Relaxed point defects in MgZn4Te5 (P3m1)

Each is one defect in a periodic cell, named by the atoms that it adds and removes. Nearby atoms may have rearranged, and its site needn't be the most stable one. Unless it was free, the lattice is the bulk crystal's, which may come from another functional.

P in place of one Te atom (Mg8PTe39Zn32, charge +1), relaxed in r2SCAN+rVV10:
80
Lattice="8.6608 0 0 4.3304 7.5005 0 0 0 35.871" pbc="T T T"
Te 2.184 3.721 2.764
Te 6.51 3.72 2.761
Te 4.346 7.467 2.764
Te 8.676 7.469 2.751
Zn 4.358 2.446 3.648
Zn 8.688 2.448 3.644
Zn 6.524 6.199 3.648
Zn 10.85 6.2 3.649
Te 4.317 2.539 6.286
Te 8.646 2.54 6.283
Te 6.482 6.29 6.286
Te 10.811 6.29 6.287
Mg 4.318 0.039 7.371
Mg 8.649 0.039 7.369
Mg 6.484 3.789 7.369
Mg 10.814 3.788 7.369
Te 2.182 3.722 10.165
Te 6.512 3.722 10.165
Te 4.347 7.472 10.165
Te 8.677 7.472 10.166
Zn 4.357 2.451 11.065
Zn 8.688 2.451 11.064
Zn 6.523 6.201 11.064
Zn 10.853 6.201 11.064
Te 4.314 2.535 13.707
Te 8.645 2.535 13.706
Te 6.48 6.286 13.706
Te 10.809 6.286 13.706
Zn 4.303 0.055 14.592
Zn 8.634 0.055 14.589
Zn 6.468 3.806 14.59
Zn 10.799 3.806 14.59
Te 2.174 3.73 17.232
Te 6.502 3.729 17.232
Te 4.338 7.477 17.231
Te 8.669 7.479 17.235
Zn 4.35 2.456 18.112
Zn 8.68 2.456 18.103
Zn 6.515 6.206 18.112
Zn 10.848 6.205 18.113
Te 8.646 2.53 20.745
Te 4.314 2.529 20.757
Te 6.473 6.274 20.757
Te 10.818 6.274 20.758
Zn 4.301 0.047 21.63
Zn 6.471 3.797 21.65
Zn 8.632 0.063 21.654
Zn 10.792 3.797 21.654
Te 0.02 0.015 24.288
Te 2.154 3.686 24.287
Te 6.522 3.7 24.281
Te 8.682 7.446 24.263
Zn 4.367 2.417 25.16
Zn 6.522 6.177 25.16
Zn 10.896 6.165 25.159
Zn 8.688 2.441 25.419
P 8.637 2.535 27.73
Te 4.323 2.565 27.765
Te 6.454 6.253 27.771
Te 10.833 6.263 27.78
Zn 8.584 0.352 28.541
Zn 6.7 3.688 28.542
Zn 10.509 3.707 28.536
Zn 4.272 0.076 28.577
Te 2.158 3.703 31.198
Te 6.52 3.706 31.207
Te 4.339 7.492 31.198
Te 8.673 7.462 31.223
Zn 4.366 2.436 32.097
Zn 6.523 6.178 32.095
Zn 10.879 6.173 32.094
Zn 8.7 2.432 32.161
Te 4.31 2.548 34.729
Te 6.471 6.295 34.729
Te 10.807 6.294 34.73
Te 8.641 2.545 34.779
Mg 4.308 0.047 35.82
Mg 8.637 0.036 35.84
Mg 6.464 3.804 35.837
Mg 10.813 3.804 35.839

P in place of one Te atom (Mg18PTe89Zn72, charge -1), relaxed in r2SCAN+rVV10:
180
Lattice="12.9912 0 0 6.4956 11.2507 0 0 0 35.871" pbc="T T T"
Mg 4.337 0.018 0.005
Mg 8.669 0.017 0.005
Mg 12.997 0.038 0.047
Mg 6.502 3.765 0.001
Mg 10.844 3.764 0.045
Mg 15.151 3.763 0.043
Mg 8.67 7.522 0.002
Mg 12.999 7.516 0.005
Mg 17.326 7.521 0
Te 12.998 0.05 2.82
Te 6.506 3.727 2.775
Te 10.889 3.701 2.818
Te 15.124 3.711 2.814
Te 4.332 7.493 2.774
Te 8.673 7.489 2.776
Te 12.997 7.477 2.778
Te 10.826 11.238 2.778
Te 15.163 11.237 2.778
Zn 6.497 6.231 3.646
Zn 4.319 2.495 3.671
Zn 8.688 2.496 3.669
Zn 10.824 6.206 3.669
Zn 15.165 6.21 3.672
Zn 8.64 9.992 3.672
Zn 12.989 9.978 3.652
Zn 17.347 9.997 3.67
Zn 13.006 2.486 4.056
Te 4.316 2.534 6.297
Te 8.697 2.531 6.296
P 13.005 2.513 6.333
Te 10.828 6.218 6.294
Te 15.179 6.219 6.297
Te 6.507 6.26 6.277
Te 8.632 10.024 6.298
Te 13.002 10.006 6.281
Te 17.367 10.023 6.297
Mg 12.996 0.263 7.213
Mg 11.048 3.63 7.209
Mg 14.954 3.634 7.212
Mg 4.324 0.017 7.312
Mg 8.684 0.017 7.316
Mg 6.506 3.758 7.344
Mg 4.338 7.514 7.342
Mg 8.675 7.514 7.338
Mg 13.001 7.485 7.31
Te 4.331 -0.001 10.116
Te 12.99 0.011 10.062
Te 6.499 3.745 10.137
Te 10.837 3.737 10.061
Te 15.147 3.741 10.062
Te 4.33 7.498 10.136
Te 8.663 7.498 10.132
Te 12.99 7.493 10.115
Te 15.156 11.248 10.118
Zn 4.304 2.506 10.984
Zn 8.686 2.503 10.986
Zn 12.989 2.494 10.979
Zn 6.493 6.244 11.006
Zn 10.826 6.214 10.979
Zn 15.149 6.216 10.981
Zn 8.639 10.014 10.98
Zn 12.987 9.989 11.002
Zn 17.339 10.015 10.985
Te 4.328 2.512 13.647
Te 8.667 2.513 13.648
Te 12.991 2.513 13.646
Te 10.828 6.254 13.644
Te 15.158 6.256 13.646
Te 8.658 10.017 13.645
Te 17.328 10.016 13.648
Te 6.499 6.261 13.663
Te 12.992 10.008 13.659
Zn 4.331 0.015 14.517
Zn 8.669 0.015 14.516
Zn 12.996 0.022 14.522
Zn 6.5 3.757 14.518
Zn 10.834 3.76 14.523
Zn 15.156 3.76 14.521
Zn 8.671 7.518 14.516
Zn 12.995 7.504 14.516
Zn 17.323 7.516 14.517
Te 2.162 3.734 17.177
Te 6.492 3.734 17.174
Te 10.823 3.735 17.179
Te 4.325 7.486 17.174
Te 8.66 7.486 17.173
Te 12.988 7.485 17.172
Te 6.493 11.236 17.179
Te 10.824 11.236 17.173
Te 15.151 11.235 17.172
Zn 4.324 2.482 18.05
Zn 8.654 2.481 18.05
Zn 6.489 6.232 18.046
Zn 10.82 6.232 18.049
Zn 15.149 6.232 18.049
Zn 8.656 9.983 18.05
Zn 12.984 9.981 18.049
Zn 17.314 9.983 18.049
Zn 12.985 2.482 18.053
Te 4.334 2.497 20.701
Te 8.665 2.497 20.701
Te 12.995 2.497 20.705
Te 6.499 6.246 20.699
Te 10.829 6.246 20.701
Te 15.161 6.247 20.701
Te 8.664 9.997 20.702
Te 12.995 9.997 20.701
Te 17.326 9.997 20.7
Zn 2.174 3.749 21.584
Zn 6.504 3.749 21.584
Zn 10.834 3.749 21.585
Zn 4.339 7.499 21.584
Zn 8.668 7.498 21.584
Zn 12.999 7.498 21.584
Zn 6.503 11.249 21.585
Zn 10.834 11.249 21.583
Zn 15.164 11.249 21.584
Te 2.163 3.739 24.229
Te 6.492 3.74 24.229
Te 10.823 3.739 24.23
Te 4.328 7.489 24.229
Te 8.657 7.489 24.229
Te 12.988 7.49 24.229
Te 6.493 11.239 24.229
Te 10.824 11.239 24.228
Te 15.153 11.239 24.229
Zn 4.325 2.485 25.11
Zn 8.654 2.485 25.109
Zn 12.985 2.486 25.109
Zn 6.489 6.236 25.112
Zn 10.82 6.236 25.109
Zn 15.15 6.236 25.109
Zn 8.655 9.986 25.11
Zn 12.985 9.986 25.112
Zn 17.315 9.986 25.109
Te 4.328 2.505 27.748
Te 8.657 2.505 27.748
Te 12.989 2.506 27.748
Te 10.823 6.256 27.748
Te 15.154 6.257 27.748
Te 8.658 10.005 27.748
Te 17.318 10.006 27.748
Te 6.492 6.256 27.751
Te 12.988 10.007 27.751
Zn 4.33 0.008 28.639
Zn 8.663 0.008 28.638
Zn 12.993 0.007 28.636
Zn 6.497 3.757 28.639
Zn 10.827 3.758 28.635
Zn 15.159 3.758 28.635
Zn 8.662 7.508 28.639
Zn 12.992 7.507 28.637
Zn 17.322 7.509 28.639
Te 2.164 3.733 31.27
Te 6.495 3.733 31.276
Te 10.825 3.733 31.27
Te 4.327 7.486 31.274
Te 8.662 7.485 31.276
Te 12.991 7.484 31.273
Te 6.496 11.235 31.271
Te 10.823 11.235 31.275
Te 15.158 11.235 31.275
Zn 4.324 2.48 32.167
Zn 8.658 2.481 32.167
Zn 12.987 2.48 32.162
Zn 6.491 6.231 32.159
Zn 10.823 6.227 32.165
Zn 15.151 6.226 32.164
Zn 8.654 9.981 32.168
Zn 12.987 9.982 32.157
Zn 17.32 9.982 32.167
Te 4.326 2.523 34.792
Te 8.679 2.523 34.792
Te 12.998 2.521 34.783
Te 6.504 6.268 34.782
Te 10.835 6.259 34.789
Te 15.165 6.258 34.787
Te 8.656 10.029 34.793
Te 12.999 10.017 34.783
Te 17.342 10.027 34.792

P in place of one Te atom (Mg18PTe89Zn72, atomic moments summing to 0.6 μB), relaxed in r2SCAN+rVV10:
180
Lattice="12.9912 0 0 6.4956 11.2507 0 0 0 35.871" pbc="T T T"
Mg 4.336 0.023 0.003
Mg 8.671 0.023 0.002
Mg 12.998 0.038 0.041
Mg 6.503 3.767 0.008
Mg 10.846 3.765 0.041
Mg 15.147 3.764 0.043
Mg 8.67 7.524 0
Mg 12.999 7.523 0.001
Mg 17.327 7.524 0.002
Te 12.989 0.041 2.826
Te 6.497 3.723 2.795
Te 10.875 3.708 2.827
Te 15.114 3.714 2.832
Te 4.326 7.489 2.79
Te 8.662 7.487 2.781
Te 12.988 7.485 2.786
Te 10.818 11.24 2.786
Te 15.162 11.242 2.785
Zn 4.31 2.485 3.691
Zn 8.679 2.486 3.693
Zn 6.49 6.227 3.658
Zn 10.815 6.213 3.676
Zn 15.147 6.22 3.683
Zn 8.634 9.986 3.676
Zn 12.985 9.987 3.662
Zn 17.331 9.994 3.687
Zn 12.985 2.478 4.035
P 12.983 2.501 6.321
Te 4.286 2.551 6.318
Te 8.724 2.557 6.317
Te 15.153 6.236 6.312
Te 6.496 6.266 6.289
Te 10.829 6.264 6.305
Te 8.649 10.023 6.305
Te 13.009 10.05 6.294
Te 17.376 10.041 6.316
Mg 13.037 0.249 7.273
Mg 11.071 3.705 7.271
Mg 14.935 3.668 7.285
Mg 4.326 0.035 7.357
Mg 8.699 0.041 7.361
Mg 6.507 3.769 7.369
Mg 8.661 7.52 7.377
Mg 12.998 7.539 7.354
Mg 17.325 7.524 7.373
Te 12.985 0.01 10.105
Te 10.834 3.742 10.105
Te 15.137 3.743 10.106
Te 12.986 7.501 10.149
Te 8.658 0.001 10.153
Te 6.488 3.748 10.155
Te 8.656 7.5 10.163
Te 17.314 7.499 10.159
Te 10.819 11.249 10.15
Zn 4.3 2.501 11.021
Zn 8.668 2.505 11.023
Zn 12.979 2.491 11.04
Zn 6.485 6.246 11.04
Zn 10.82 6.22 11.024
Zn 15.14 6.225 11.023
Zn 8.631 10.011 11.025
Zn 12.982 9.998 11.042
Zn 17.328 10.009 11.025
Te 4.325 2.518 13.668
Te 8.664 2.519 13.67
Te 12.989 2.516 13.682
Te 6.495 6.266 13.682
Te 10.827 6.263 13.671
Te 15.153 6.262 13.67
Te 8.657 10.018 13.673
Te 12.991 10.019 13.682
Te 17.324 10.018 13.674
Zn 4.328 0.022 14.547
Zn 8.669 0.023 14.549
Zn 6.499 3.766 14.546
Zn 8.668 7.521 14.548
Zn 12.994 7.516 14.548
Zn 17.321 7.52 14.547
Zn 12.995 0.021 14.556
Zn 10.831 3.771 14.556
Zn 15.158 3.769 14.553
Te 2.158 3.738 17.196
Te 6.488 3.735 17.191
Te 10.818 3.738 17.198
Te 8.654 7.488 17.193
Te 12.984 7.488 17.193
Te 17.312 7.488 17.192
Te 6.488 11.238 17.198
Te 10.817 11.24 17.193
Te 15.149 11.239 17.193
Zn 4.319 2.484 18.073
Zn 8.649 2.484 18.074
Zn 12.98 2.484 18.076
Zn 6.483 6.233 18.07
Zn 10.814 6.235 18.074
Zn 15.144 6.235 18.074
Zn 8.65 9.984 18.074
Zn 12.979 9.986 18.07
Zn 17.309 9.984 18.074
Te 4.332 2.498 20.716
Te 8.661 2.497 20.716
Te 12.992 2.498 20.719
Te 6.496 6.248 20.713
Te 10.827 6.248 20.717
Te 15.157 6.248 20.716
Te 8.662 9.997 20.716
Te 12.992 9.998 20.715
Te 17.322 9.998 20.716
Zn 4.336 -0.001 21.598
Zn 8.666 -0.001 21.598
Zn 2.171 3.75 21.599
Zn 10.831 3.75 21.598
Zn 6.501 3.75 21.599
Zn 4.336 7.499 21.598
Zn 8.665 7.499 21.598
Zn 12.997 7.5 21.598
Zn 6.501 11.249 21.599
Te 2.161 3.741 24.242
Te 6.491 3.742 24.241
Te 10.822 3.741 24.241
Te 4.326 7.491 24.241
Te 8.656 7.491 24.241
Te 12.987 7.492 24.241
Te 6.492 11.241 24.241
Te 10.822 11.241 24.241
Te 15.152 11.241 24.241
Zn 4.323 2.488 25.124
Zn 8.652 2.488 25.124
Zn 12.983 2.488 25.123
Zn 6.487 6.239 25.126
Zn 10.818 6.238 25.124
Zn 15.148 6.239 25.124
Zn 8.653 9.988 25.124
Zn 12.983 9.989 25.126
Zn 17.313 9.988 25.125
Te 4.336 2.507 27.766
Te 8.664 2.507 27.767
Te 12.996 2.508 27.765
Te 6.5 6.257 27.769
Te 10.83 6.258 27.766
Te 15.161 6.259 27.767
Te 8.667 10.007 27.766
Te 12.996 10.008 27.768
Te 17.325 10.007 27.767
Zn 0.009 0.009 28.645
Zn 4.339 0.01 28.65
Zn 2.175 3.76 28.646
Zn 10.835 3.76 28.645
Zn 8.67 0.01 28.651
Zn 6.504 3.759 28.653
Zn 4.339 7.509 28.653
Zn 8.67 7.51 28.652
Zn 13 7.509 28.651
Te 2.161 3.734 31.284
Te 6.492 3.733 31.294
Te 10.823 3.735 31.284
Te 4.325 7.485 31.293
Te 8.659 7.486 31.292
Te 12.988 7.483 31.291
Te 6.493 11.236 31.284
Te 10.821 11.237 31.29
Te 15.155 11.237 31.291
Zn 4.32 2.482 32.172
Zn 8.656 2.483 32.171
Zn 12.983 2.481 32.162
Zn 6.488 6.231 32.167
Zn 10.819 6.228 32.171
Zn 15.148 6.227 32.171
Zn 8.652 9.983 32.17
Zn 12.984 9.982 32.162
Zn 17.317 9.983 32.169
Te 4.326 2.53 34.806
Te 8.678 2.528 34.805
Te 12.998 2.522 34.792
Te 6.503 6.269 34.799
Te 10.835 6.26 34.806
Te 15.165 6.259 34.806
Te 8.658 10.029 34.803
Te 13 10.025 34.793
Te 17.341 10.028 34.803

Tl in place of one Mg atom (Mg7Te40TlZn32, charge +1), relaxed in r2SCAN+rVV10:
80
Lattice="8.6608 0 0 4.3304 7.5005 0 0 0 35.871" pbc="T T T"
Mg 6.471 3.835 0.035
Mg 8.592 7.404 0.033
Mg 2.478 3.581 0.178
Te 0.011 0.012 2.772
Te 4.35 0.008 2.784
Te 6.49 3.73 2.788
Te 2.174 3.744 2.868
Zn 8.654 2.484 3.724
Zn 6.552 6.208 3.675
Zn 10.838 6.248 3.708
Zn 4.344 2.473 3.752
Te 4.32 2.569 6.341
Te 8.626 2.576 6.318
Te 6.455 6.34 6.278
Te 10.8 6.321 6.31
Mg 4.3 0.06 7.416
Mg 8.629 0.074 7.426
Mg 6.477 3.85 7.42
Mg 10.806 3.815 7.415
Te 0.008 0.014 10.183
Te 4.338 0.01 10.176
Te 2.175 3.764 10.176
Te 6.506 3.769 10.178
Zn 4.351 2.493 11.071
Zn 8.68 2.498 11.075
Zn 6.514 6.246 11.083
Zn 10.842 6.243 11.077
Te 4.313 2.562 13.697
Te 8.643 2.563 13.701
Te 6.478 6.313 13.705
Te 10.808 6.313 13.701
Zn 4.304 0.082 14.57
Zn 8.633 0.082 14.569
Zn 6.468 3.83 14.569
Zn 10.8 3.83 14.567
Te 2.171 3.74 17.204
Te 6.501 3.739 17.205
Te 4.336 7.491 17.206
Te 8.667 7.492 17.206
Zn 4.345 2.471 18.069
Zn 8.676 2.47 18.068
Zn 6.511 6.22 18.066
Zn 10.841 6.22 18.067
Te 4.325 2.501 20.719
Te 8.656 2.502 20.718
Te 6.489 6.252 20.716
Te 10.82 6.251 20.718
Zn 4.316 0.014 21.563
Zn 8.647 0.015 21.561
Zn 6.483 3.766 21.563
Zn 10.813 3.765 21.565
Te 2.181 3.693 24.225
Te 6.512 3.696 24.223
Te 4.345 7.446 24.22
Te 8.675 7.44 24.223
Zn 4.357 2.424 25.056
Zn 8.684 2.427 25.059
Zn 6.514 6.18 25.061
Zn 10.852 6.178 25.059
Te 4.339 2.464 27.726
Te 8.655 2.477 27.733
Te 6.476 6.234 27.735
Te 10.825 6.227 27.733
Zn 2.166 3.735 28.531
Zn 8.639 0.001 28.587
Zn 6.486 3.75 28.559
Zn 8.645 7.479 28.561
Te 2.217 3.675 31.208
Te 6.51 3.72 31.243
Te 8.67 7.422 31.243
Te 4.327 7.472 31.29
Zn 8.696 2.477 32.032
Zn 10.842 6.15 32.033
Zn 4.378 2.405 32.062
Zn 6.499 6.198 32.102
Te 4.49 2.361 34.736
Te 8.81 2.868 34.74
Te 10.682 5.974 34.748
Te 6.347 6.32 34.769
Tl 8.352 0.253 35.753

Tl in place of one Mg atom (Mg7Te40TlZn32, charge -1), loosely relaxed in r2SCAN+rVV10:
80
Lattice="8.6608 0 0 4.3304 7.5005 0 0 0 35.871" pbc="T T T"
Tl 4.32 5.747 0.678
Te 4.334 0.192 2.7
Te 6.549 3.998 2.71
Te 10.771 3.962 2.736
Te 8.649 0.391 2.96
Zn 4.347 2.708 3.474
Zn 6.451 6.504 3.596
Zn 10.875 6.472 3.617
Zn 8.654 2.832 3.823
Te 4.332 2.719 6.19
Te 6.496 6.483 6.281
Te 10.791 6.483 6.306
Te 8.666 2.808 6.451
Mg 4.311 0.247 7.344
Mg 8.651 0.231 7.285
Mg 6.425 3.997 7.36
Mg 10.91 3.997 7.363
Te 8.667 0.087 10.127
Te 4.333 0.103 10.162
Te 6.488 3.841 10.169
Te 10.844 3.844 10.169
Zn 8.674 2.562 11.004
Zn 6.503 6.327 11.027
Zn 10.844 6.331 11.02
Zn 4.342 2.573 11.059
Te 4.305 2.605 13.708
Te 8.636 2.604 13.67
Te 6.471 6.357 13.687
Te 10.803 6.357 13.681
Zn 4.299 0.115 14.557
Zn 8.627 0.124 14.552
Zn 6.469 3.872 14.552
Zn 10.786 3.873 14.551
Te 8.657 -0.001 17.197
Te 6.495 3.751 17.199
Te 10.822 3.75 17.197
Te 8.66 7.499 17.201
Zn 4.337 2.478 18.075
Zn 8.667 2.476 18.081
Zn 6.502 6.228 18.08
Zn 10.833 6.226 18.082
Te 4.315 2.5 20.713
Te 8.643 2.496 20.717
Te 10.807 6.249 20.719
Te 6.482 6.251 20.716
Zn 4.304 0.018 21.609
Zn 8.634 0.01 21.602
Zn 6.47 3.766 21.6
Zn 10.799 3.763 21.599
Te 2.173 3.651 24.222
Te 6.512 3.661 24.223
Te 4.338 7.395 24.224
Te 8.673 7.414 24.232
Zn 4.357 2.397 25.121
Zn 8.679 2.374 25.114
Zn 6.52 6.135 25.131
Zn 10.843 6.125 25.129
Te 4.333 2.448 27.737
Te 8.654 2.383 27.727
Te 10.814 6.142 27.745
Te 6.507 6.16 27.747
Zn 4.313 7.404 28.646
Zn 8.657 7.468 28.615
Zn 2.128 3.653 28.662
Zn 6.509 3.672 28.658
Te 4.381 7.303 31.243
Te 8.739 7.387 31.209
Te 2.142 3.517 31.274
Te 6.565 3.572 31.268
Zn 10.88 6.022 32.081
Zn 6.61 6.07 32.08
Zn 4.374 2.354 32.151
Zn 8.671 2.242 32.332
Te 6.651 6.277 34.647
Te 10.633 6.069 34.653
Te 4.352 2.67 34.756
Te 8.539 1.835 34.89
Mg 6.794 3.739 35.645
Mg 10.513 3.525 35.68
Mg 4.396 0.127 35.752

Tl in place of one Mg atom (Mg17Te90TlZn72, atomic moments summing to 0.6 μB), relaxed in r2SCAN+rVV10:
180
Lattice="12.9912 0 0 6.4956 11.2507 0 0 0 35.871" pbc="T T T"
Tl 12.627 0.307 0.151
Te 13.007 7.477 2.749
Te 15.203 11.221 2.746
Te 2.174 3.714 2.765
Te 6.51 3.725 2.754
Te 10.861 3.707 2.751
Te 4.346 7.486 2.775
Te 8.678 7.469 2.771
Te 10.848 11.219 2.764
Te 6.564 11.187 3.098
Zn 4.339 2.467 3.646
Zn 8.676 2.471 3.634
Zn 10.848 6.205 3.63
Zn 15.162 6.216 3.639
Zn 13.027 9.978 3.629
Zn 13.009 2.49 3.733
Zn 6.504 6.22 3.657
Zn 17.315 9.957 3.742
Zn 8.773 9.91 3.766
Te 4.346 2.497 6.282
Te 8.682 2.497 6.274
Te 10.847 6.247 6.271
Te 15.171 6.247 6.277
Te 6.513 6.251 6.291
Te 13.018 9.996 6.27
Te 13.007 2.529 6.36
Te 8.721 9.979 6.387
Te 17.319 9.987 6.37
Mg 0.024 0 7.358
Mg 4.393 0.012 7.388
Mg 8.654 0.012 7.384
Mg 6.515 3.744 7.351
Mg 2.205 3.763 7.384
Mg 10.82 3.766 7.381
Mg 4.339 7.47 7.384
Mg 8.687 7.461 7.39
Mg 13.007 7.498 7.356
Te 6.494 3.734 10.142
Te 12.989 7.486 10.145
Te 6.494 11.233 10.149
Te 2.168 3.736 10.163
Te 10.822 3.738 10.162
Te 4.327 7.481 10.165
Te 8.66 7.48 10.168
Te 10.831 11.243 10.167
Te 15.149 11.24 10.166
Zn 4.329 2.49 11.049
Zn 8.652 2.488 11.046
Zn 12.986 2.475 11.034
Zn 6.489 6.225 11.044
Zn 10.824 6.235 11.048
Zn 15.147 6.234 11.045
Zn 8.655 9.985 11.034
Zn 12.985 9.979 11.047
Zn 17.317 9.984 11.036
Te 4.343 2.502 13.682
Te 8.668 2.502 13.679
Te 13.002 2.499 13.672
Te 6.506 6.249 13.678
Te 10.84 6.251 13.68
Te 15.162 6.252 13.679
Te 8.672 10 13.672
Te 13.004 9.999 13.68
Te 17.333 10 13.673
Zn 0.015 0.002 14.547
Zn 4.345 0.002 14.548
Zn 10.841 3.751 14.549
Zn 4.343 7.503 14.55
Zn 8.675 7.504 14.548
Zn 8.678 0.003 14.55
Zn 2.177 3.754 14.55
Zn 6.509 3.755 14.558
Zn 13.005 7.505 14.559
Te 2.158 3.736 17.189
Te 6.491 3.738 17.195
Te 10.821 3.736 17.188
Te 4.324 7.488 17.189
Te 8.655 7.488 17.187
Te 12.985 7.487 17.195
Te 6.489 11.237 17.187
Te 10.82 11.237 17.187
Te 15.152 11.238 17.19
Zn 4.32 2.483 18.068
Zn 8.653 2.483 18.072
Zn 12.981 2.482 18.072
Zn 6.486 6.237 18.069
Zn 10.815 6.233 18.07
Zn 15.148 6.232 18.072
Zn 8.651 9.985 18.069
Zn 12.982 9.986 18.069
Zn 17.313 9.984 18.071
Te 4.331 2.495 20.708
Te 8.664 2.495 20.711
Te 12.993 2.497 20.711
Te 6.497 6.248 20.709
Te 10.827 6.247 20.71
Te 15.159 6.246 20.711
Te 8.662 9.998 20.71
Te 12.993 9.998 20.709
Te 17.324 9.997 20.711
Zn 0.004 -0.001 21.589
Zn 2.17 3.748 21.589
Zn 6.501 3.748 21.58
Zn 10.831 3.75 21.589
Zn 4.336 7.499 21.587
Zn 8.666 7.5 21.586
Zn 12.996 7.5 21.585
Zn 10.831 11.249 21.587
Zn 15.161 11.248 21.588
Te 2.159 3.738 24.227
Te 6.484 3.738 24.215
Te 10.817 3.748 24.227
Te 8.649 7.495 24.224
Te 12.982 7.493 24.222
Te 17.315 7.491 24.225
Te 10.815 11.236 24.225
Te 15.146 11.241 24.226
Te 19.475 11.245 24.227
Zn 4.322 2.48 25.093
Zn 8.647 2.491 25.083
Zn 12.978 2.491 25.099
Zn 6.486 6.231 25.091
Zn 10.812 6.247 25.096
Zn 15.143 6.238 25.087
Zn 8.645 9.99 25.098
Zn 12.978 9.986 25.097
Zn 17.309 9.988 25.096
Te 4.33 2.497 27.73
Te 8.65 2.505 27.717
Te 12.977 2.52 27.736
Te 6.494 6.247 27.729
Te 10.81 6.279 27.733
Te 15.147 6.257 27.723
Te 8.638 10.015 27.735
Te 12.967 9.997 27.734
Te 17.302 10.002 27.732
Zn 4.314 0.005 28.616
Zn 8.636 0.01 28.586
Zn 12.97 0.018 28.598
Zn 2.174 3.761 28.585
Zn 6.495 3.752 28.61
Zn 10.803 3.782 28.581
Zn 4.329 7.495 28.59
Zn 8.642 7.522 28.619
Zn 12.991 7.502 28.617
Te 8.604 0.011 31.222
Te 12.948 0.009 31.233
Te 6.477 3.747 31.249
Te 2.174 3.75 31.216
Te 10.767 3.789 31.213
Te 4.316 7.473 31.222
Te 8.629 7.53 31.257
Te 12.979 7.491 31.256
Te 10.789 11.237 31.254
Zn 12.95 2.533 31.984
Zn 17.26 9.984 32.016
Zn 4.316 2.477 32.119
Zn 8.642 2.497 32.121
Zn 6.482 6.247 32.122
Zn 15.147 6.234 32.127
Zn 10.789 6.275 32.131
Zn 12.956 9.987 32.131
Zn 8.61 10.022 32.162
Te 12.978 2.839 34.587
Te 17.143 9.893 34.63
Te 4.344 2.499 34.759
Te 8.694 2.48 34.759
Te 6.501 6.238 34.762
Te 15.156 6.274 34.759
Te 10.739 6.369 34.765
Te 12.887 10.025 34.764
Te 8.465 10.133 34.784
Mg 6.525 3.729 35.831
Mg 2.205 3.779 35.843
Mg 10.784 3.867 35.829
Mg 12.975 7.511 35.821
Mg 8.578 7.635 35.846
Mg 10.705 11.249 35.84
Mg 15.087 11.22 35.819
Mg 4.349 7.481 35.859
